Relaxed structures from a DFT study of NbCl2 adsorbed on Si-terminated NbSi2(10-12)

They can include metastable forms and reference structures, such as a clean host or a free molecule. Learned potentials proposed many of the starting structures, and made any amorphous part.

A slab (Cl2Nb28Si60), relaxed in rev-vdW-DF2 with the first 45 atoms held:
90
Lattice="14.3393 0 0 -4.658 10.7008 0 0 0 25" pbc="T T F"
Si 10.837 1.617 6
Si 6.56 2.243 6.037
Si -0.275 5.184 6
Si 9.787 5.81 6.037
Si 2.952 8.751 6
Si -1.325 9.377 6.037
Si 13.782 0.504 6.487
Si 2.67 4.071 6.487
Si 5.897 7.638 6.487
Nb 8.364 0.541 6.881
Si 4.105 1.081 6.863
Nb 11.592 4.108 6.881
Si 7.332 4.648 6.863
Nb 0.479 7.674 6.881
Si 10.559 8.215 6.863
Nb 0.284 2.986 7.313
Nb 3.511 6.553 7.313
Nb 6.738 10.12 7.313
Nb 1.702 0.082 7.744
Nb 4.929 3.648 7.744
Nb 8.156 7.215 7.744
Si 9.119 3.031 7.763
Si -1.993 6.598 7.763
Si 1.234 10.165 7.763
Si 12.238 1.901 8.138
Si 1.126 5.468 8.138
Si 4.353 9.035 8.138
Si 6.803 2.023 8.588
Si 2.526 2.649 8.626
Si 10.03 5.59 8.588
Si 5.753 6.216 8.626
Si -1.082 9.157 8.588
Si 8.981 9.783 8.626
Si 9.748 0.911 9.076
Si -1.364 4.478 9.076
Si 1.863 8.045 9.076
Nb 4.331 0.947 9.47
Si 0.071 1.487 9.451
Nb 7.558 4.514 9.47
Si 3.298 5.054 9.451
Nb 10.785 8.081 9.47
Si 6.525 8.621 9.451
Nb 10.589 3.393 9.901
Nb -0.523 6.96 9.901
Nb 2.704 10.526 9.901
Nb 11.997 0.492 10.314
Si 5.095 3.443 10.319
Si 8.303 6.983 10.317
Nb 4.12 7.606 10.325
Si -2.819 10.548 10.323
Nb 0.907 4.097 10.436
Si 8.218 2.314 10.72
Si 11.404 5.872 10.703
Si 0.321 9.429 10.737
Si 2.827 2.408 11.108
Si 4.956 10.177 11.145
Si 12.852 3.085 11.216
Si 5.968 5.994 11.246
Si 1.755 6.698 11.176
Si 9.174 9.552 11.237
Si 5.736 1.322 11.654
Si 8.912 4.894 11.723
Si -2.156 8.459 11.729
Nb 3.576 4.935 12.016
Nb 6.762 8.501 12.026
Si 2.521 9.007 12.039
Nb 0.282 1.344 12.054
Si -0.829 5.467 12.12
Si 10.449 1.915 12.206
Nb 3.327 0.23 12.429
Nb 6.574 3.764 12.418
Nb 9.803 7.335 12.4
Si 12.218 0.249 12.944
Nb 7.961 0.866 12.855
Nb 11.156 4.451 12.879
Si 4.308 7.478 13.042
Nb 0.12 8.031 12.961
Si 1.775 3.156 13.184
Si 1.281 5.474 13.187
Si 7.387 6.206 13.222
Si -3.709 9.745 13.208
Si 4.228 2.649 13.268
Si 12.739 2.574 13.605
Si 8.888 3.287 13.613
Si -2.248 6.859 13.605
Si 5.137 9.864 13.555
Si 0.892 10.549 13.635
Nb 2.81 9.198 14.61
Cl 1.027 7.601 15.339
Cl 3.556 9.618 16.779

A slab (Cl2Nb28Si60), relaxed in rev-vdW-DF2 with the first 45 atoms held:
90
Lattice="14.3393 0 0 -4.658 10.7008 0 0 0 25" pbc="T T F"
Si 10.837 1.617 6
Si 6.56 2.243 6.037
Si -0.275 5.184 6
Si 9.787 5.81 6.037
Si 2.952 8.751 6
Si -1.325 9.377 6.037
Si 13.782 0.504 6.487
Si 2.67 4.071 6.487
Si 5.897 7.638 6.487
Nb 8.364 0.541 6.881
Si 4.105 1.081 6.863
Nb 11.592 4.108 6.881
Si 7.332 4.648 6.863
Nb 0.479 7.674 6.881
Si 10.559 8.215 6.863
Nb 0.284 2.986 7.313
Nb 3.511 6.553 7.313
Nb 6.738 10.12 7.313
Nb 1.702 0.082 7.744
Nb 4.929 3.648 7.744
Nb 8.156 7.215 7.744
Si 9.119 3.031 7.763
Si -1.993 6.598 7.763
Si 1.234 10.165 7.763
Si 12.238 1.901 8.138
Si 1.126 5.468 8.138
Si 4.353 9.035 8.138
Si 6.803 2.023 8.588
Si 2.526 2.649 8.626
Si 10.03 5.59 8.588
Si 5.753 6.216 8.626
Si -1.082 9.157 8.588
Si 8.981 9.783 8.626
Si 9.748 0.911 9.076
Si -1.364 4.478 9.076
Si 1.863 8.045 9.076
Nb 4.331 0.947 9.47
Si 0.071 1.487 9.451
Nb 7.558 4.514 9.47
Si 3.298 5.054 9.451
Nb 10.785 8.081 9.47
Si 6.525 8.621 9.451
Nb 10.589 3.393 9.901
Nb -0.523 6.96 9.901
Nb 2.704 10.526 9.901
Nb 12.001 0.496 10.32
Si 5.096 3.427 10.311
Nb 0.896 4.078 10.329
Si 8.312 6.985 10.316
Nb 4.123 7.614 10.315
Si -2.809 10.557 10.316
Si 8.233 2.302 10.727
Si 11.449 5.869 10.717
Si 0.32 9.429 10.729
Si 12.841 3.073 11.184
Si 5.972 5.986 11.225
Si 1.715 6.621 11.165
Si 4.952 10.186 11.161
Si 2.721 2.436 11.262
Si 9.177 9.566 11.254
Si 5.736 1.334 11.663
Si 8.927 4.885 11.716
Si -2.157 8.461 11.707
Nb 3.569 4.954 12.019
Nb 6.75 8.507 12.037
Si 2.507 9.011 12.009
Nb 0.305 1.381 12.053
Si 10.453 1.913 12.217
Si -0.64 5.457 12.262
Nb 3.356 0.214 12.41
Nb 6.584 3.767 12.41
Nb 9.816 7.337 12.396
Si 12.252 0.272 12.95
Nb 7.96 0.851 12.882
Nb 11.177 4.451 12.873
Si 1.163 3.865 12.964
Si 4.343 7.489 12.988
Nb 0.118 8.072 12.996
Si 4.232 2.635 13.195
Si 7.407 6.212 13.199
Si -3.68 9.764 13.211
Si 12.847 2.665 13.596
Si 8.905 3.288 13.619
Si 2.05 6.336 13.56
Si -2.234 6.843 13.564
Si 5.114 9.895 13.584
Si 0.932 10.589 13.648
Nb 2.595 8.831 14.597
Cl 0.359 8.185 15.585
Cl 3.615 8.692 16.702

A slab (Cl2Nb28Si60), relaxed in rev-vdW-DF2 with the first 45 atoms held:
90
Lattice="14.3393 0 0 -4.658 10.7008 0 0 0 25" pbc="T T F"
Si 10.837 1.617 6
Si 6.56 2.243 6.037
Si -0.275 5.184 6
Si 9.787 5.81 6.037
Si 2.952 8.751 6
Si -1.325 9.377 6.037
Si 13.782 0.504 6.487
Si 2.67 4.071 6.487
Si 5.897 7.638 6.487
Nb 8.364 0.541 6.881
Si 4.105 1.081 6.863
Nb 11.592 4.108 6.881
Si 7.332 4.648 6.863
Nb 0.479 7.674 6.881
Si 10.559 8.215 6.863
Nb 0.284 2.986 7.313
Nb 3.511 6.553 7.313
Nb 6.738 10.12 7.313
Nb 1.702 0.082 7.744
Nb 4.929 3.648 7.744
Nb 8.156 7.215 7.744
Si 9.119 3.031 7.763
Si -1.993 6.598 7.763
Si 1.234 10.165 7.763
Si 12.238 1.901 8.138
Si 1.126 5.468 8.138
Si 4.353 9.035 8.138
Si 6.803 2.023 8.588
Si 2.526 2.649 8.626
Si 10.03 5.59 8.588
Si 5.753 6.216 8.626
Si -1.082 9.157 8.588
Si 8.981 9.783 8.626
Si 9.748 0.911 9.076
Si -1.364 4.478 9.076
Si 1.863 8.045 9.076
Nb 4.331 0.947 9.47
Si 0.071 1.487 9.451
Nb 7.558 4.514 9.47
Si 3.298 5.054 9.451
Nb 10.785 8.081 9.47
Si 6.525 8.621 9.451
Nb 10.589 3.393 9.901
Nb -0.523 6.96 9.901
Nb 2.704 10.526 9.901
Nb 12.005 0.502 10.325
Si 5.091 3.423 10.312
Nb 0.894 4.044 10.312
Si 8.302 6.987 10.315
Nb 4.113 7.627 10.324
Si -2.795 10.561 10.32
Si 8.222 2.303 10.71
Si 11.44 5.856 10.716
Si 0.341 9.438 10.746
Si 2.734 2.419 11.229
Si 12.842 3.066 11.173
Si 1.725 6.636 11.153
Si 4.947 10.196 11.175
Si 5.956 5.999 11.259
Si 9.177 9.571 11.251
Si 5.714 1.335 11.688
Si 8.941 4.889 11.708
Si -2.144 8.463 11.7
Nb 0.321 1.397 12.044
Nb 3.539 4.932 12.01
Si -0.693 5.447 12.029
Nb 6.76 8.514 12.052
Si 10.463 1.905 12.225
Si 2.553 9.064 12.236
Nb 3.358 0.214 12.41
Nb 6.592 3.773 12.402
Nb 9.803 7.346 12.399
Nb 7.961 0.903 12.878
Nb 11.226 4.452 12.896
Si 4.344 7.447 12.949
Si 12.268 0.245 12.958
Si 1.111 3.885 12.987
Nb 0.088 8.005 12.964
Si 4.182 2.652 13.19
Si 7.445 6.202 13.213
Si -3.682 9.784 13.202
Si 1.913 6.186 13.537
Si 12.859 2.621 13.576
Si 8.913 3.302 13.607
Si -2.372 6.827 13.637
Si 5.014 9.854 13.59
Si 1.021 10.509 13.607
Nb -0.404 5.511 14.627
Cl 0.067 7.812 15.577
Cl -0.111 4.438 16.672

A slab (Cl2Nb28Si60), relaxed in rev-vdW-DF2 with the first 45 atoms held:
90
Lattice="14.3393 0 0 -4.658 10.7008 0 0 0 25" pbc="T T F"
Si 10.837 1.617 6
Si 6.56 2.243 6.037
Si -0.275 5.184 6
Si 9.787 5.81 6.037
Si 2.952 8.751 6
Si -1.325 9.377 6.037
Si 13.782 0.504 6.487
Si 2.67 4.071 6.487
Si 5.897 7.638 6.487
Nb 8.364 0.541 6.881
Si 4.105 1.081 6.863
Nb 11.592 4.108 6.881
Si 7.332 4.648 6.863
Nb 0.479 7.674 6.881
Si 10.559 8.215 6.863
Nb 0.284 2.986 7.313
Nb 3.511 6.553 7.313
Nb 6.738 10.12 7.313
Nb 1.702 0.082 7.744
Nb 4.929 3.648 7.744
Nb 8.156 7.215 7.744
Si 9.119 3.031 7.763
Si -1.993 6.598 7.763
Si 1.234 10.165 7.763
Si 12.238 1.901 8.138
Si 1.126 5.468 8.138
Si 4.353 9.035 8.138
Si 6.803 2.023 8.588
Si 2.526 2.649 8.626
Si 10.03 5.59 8.588
Si 5.753 6.216 8.626
Si -1.082 9.157 8.588
Si 8.981 9.783 8.626
Si 9.748 0.911 9.076
Si -1.364 4.478 9.076
Si 1.863 8.045 9.076
Nb 4.331 0.947 9.47
Si 0.071 1.487 9.451
Nb 7.558 4.514 9.47
Si 3.298 5.054 9.451
Nb 10.785 8.081 9.47
Si 6.525 8.621 9.451
Nb 10.589 3.393 9.901
Nb -0.523 6.96 9.901
Nb 2.704 10.526 9.901
Nb 11.989 0.503 10.303
Si 5.09 3.449 10.329
Nb 0.907 4.054 10.343
Si 8.31 7 10.321
Nb 4.12 7.637 10.301
Si -2.814 10.558 10.293
Si 8.229 2.278 10.747
Si 11.456 5.867 10.697
Si 0.364 9.405 10.704
Si 2.811 2.451 11.14
Si 4.929 10.165 11.124
Si 12.841 3.033 11.151
Si 5.945 6.046 11.221
Si 1.759 6.586 11.169
Si 9.164 9.582 11.263
Si 5.747 1.349 11.585
Si 8.985 4.885 11.637
Si -2.178 8.44 11.694
Nb 6.746 8.547 12.047
Nb 0.369 1.382 12.077
Nb 3.577 4.906 12.113
Si -0.725 5.474 12.165
Si 2.563 9.078 12.239
Si 10.438 1.926 12.255
Nb 3.339 0.155 12.351
Nb 6.61 3.831 12.387
Nb 9.828 7.345 12.384
Nb 0.075 7.954 12.826
Si 12.338 0.368 12.934
Nb 11.192 4.466 12.853
Si 4.335 7.52 12.929
Nb 7.903 0.962 13.015
Si 1.086 3.955 13.042
Si 7.534 6.276 13.095
Si -3.675 9.725 13.213
Si 5.264 10.155 13.525
Si 2.686 2.292 13.585
Si 13.07 2.912 13.586
Si 8.928 3.427 13.615
Si 1.892 6.347 13.604
Si -2.18 6.863 13.63
Si 0.84 10.181 13.707
Nb 5.263 1.962 13.995
Cl 5.038 4.485 14.354
Cl 7.192 1.588 15.521

A slab (Cl2Nb28Si60), relaxed in rev-vdW-DF2 with the first 45 atoms held:
90
Lattice="14.3393 0 0 -4.658 10.7008 0 0 0 25" pbc="T T F"
Si 10.837 1.617 6
Si 6.56 2.243 6.037
Si -0.275 5.184 6
Si 9.787 5.81 6.037
Si 2.952 8.751 6
Si -1.325 9.377 6.037
Si 13.782 0.504 6.487
Si 2.67 4.071 6.487
Si 5.897 7.638 6.487
Nb 8.364 0.541 6.881
Si 4.105 1.081 6.863
Nb 11.592 4.108 6.881
Si 7.332 4.648 6.863
Nb 0.479 7.674 6.881
Si 10.559 8.215 6.863
Nb 0.284 2.986 7.313
Nb 3.511 6.553 7.313
Nb 6.738 10.12 7.313
Nb 1.702 0.082 7.744
Nb 4.929 3.648 7.744
Nb 8.156 7.215 7.744
Si 9.119 3.031 7.763
Si -1.993 6.598 7.763
Si 1.234 10.165 7.763
Si 12.238 1.901 8.138
Si 1.126 5.468 8.138
Si 4.353 9.035 8.138
Si 6.803 2.023 8.588
Si 2.526 2.649 8.626
Si 10.03 5.59 8.588
Si 5.753 6.216 8.626
Si -1.082 9.157 8.588
Si 8.981 9.783 8.626
Si 9.748 0.911 9.076
Si -1.364 4.478 9.076
Si 1.863 8.045 9.076
Nb 4.331 0.947 9.47
Si 0.071 1.487 9.451
Nb 7.558 4.514 9.47
Si 3.298 5.054 9.451
Nb 10.785 8.081 9.47
Si 6.525 8.621 9.451
Nb 10.589 3.393 9.901
Nb -0.523 6.96 9.901
Nb 2.704 10.526 9.901
Nb 11.989 0.497 10.305
Si 5.105 3.45 10.347
Nb 0.893 4.051 10.33
Si 8.315 6.995 10.325
Nb 4.117 7.639 10.304
Si -2.809 10.555 10.297
Si 8.224 2.29 10.745
Si 11.456 5.869 10.699
Si 0.349 9.421 10.705
Si 2.789 2.438 11.096
Si 12.841 3.033 11.157
Si 1.74 6.603 11.183
Si 4.937 10.208 11.159
Si 5.898 6.004 11.259
Si 9.176 9.589 11.267
Si 5.744 1.354 11.624
Si 8.993 4.873 11.654
Si -2.173 8.459 11.695
Nb 6.755 8.55 12.036
Nb 0.377 1.386 12.073
Nb 3.515 4.899 12.058
Si 10.456 1.886 12.228
Si -0.715 5.475 12.154
Si 2.571 9.047 12.22
Nb 3.345 0.183 12.364
Nb 6.636 3.81 12.436
Nb 9.84 7.352 12.383
Nb 0.078 7.958 12.817
Si 12.321 0.291 12.939
Nb 11.213 4.455 12.854
Si 4.328 7.359 12.94
Nb 7.939 0.919 13.009
Si 1.071 3.873 13.013
Si 7.53 6.295 13.056
Si -3.663 9.74 13.218
Si 2.942 2.471 13.474
Si 4.987 9.758 13.548
Si 12.962 2.739 13.579
Si 8.992 3.357 13.601
Si 1.69 6.171 13.608
Si -2.179 6.867 13.616
Si 0.842 10.183 13.704
Nb 5.412 1.948 14.102
Cl 5.79 4.263 14.907
Cl 7.415 1.378 15.523
